Relaxed structures: bilayer HfS2

The layers stand free in vacuum.

One layer alone (HfS2), relaxed in r2SCAN+rVV10:
3
Lattice="3.6317 0 0 -1.8158 3.1451 0 0 0 25.92" pbc="T T F"
S 1.816 1.048 14.473
Hf 0 0 15.911
S 0 2.097 17.348
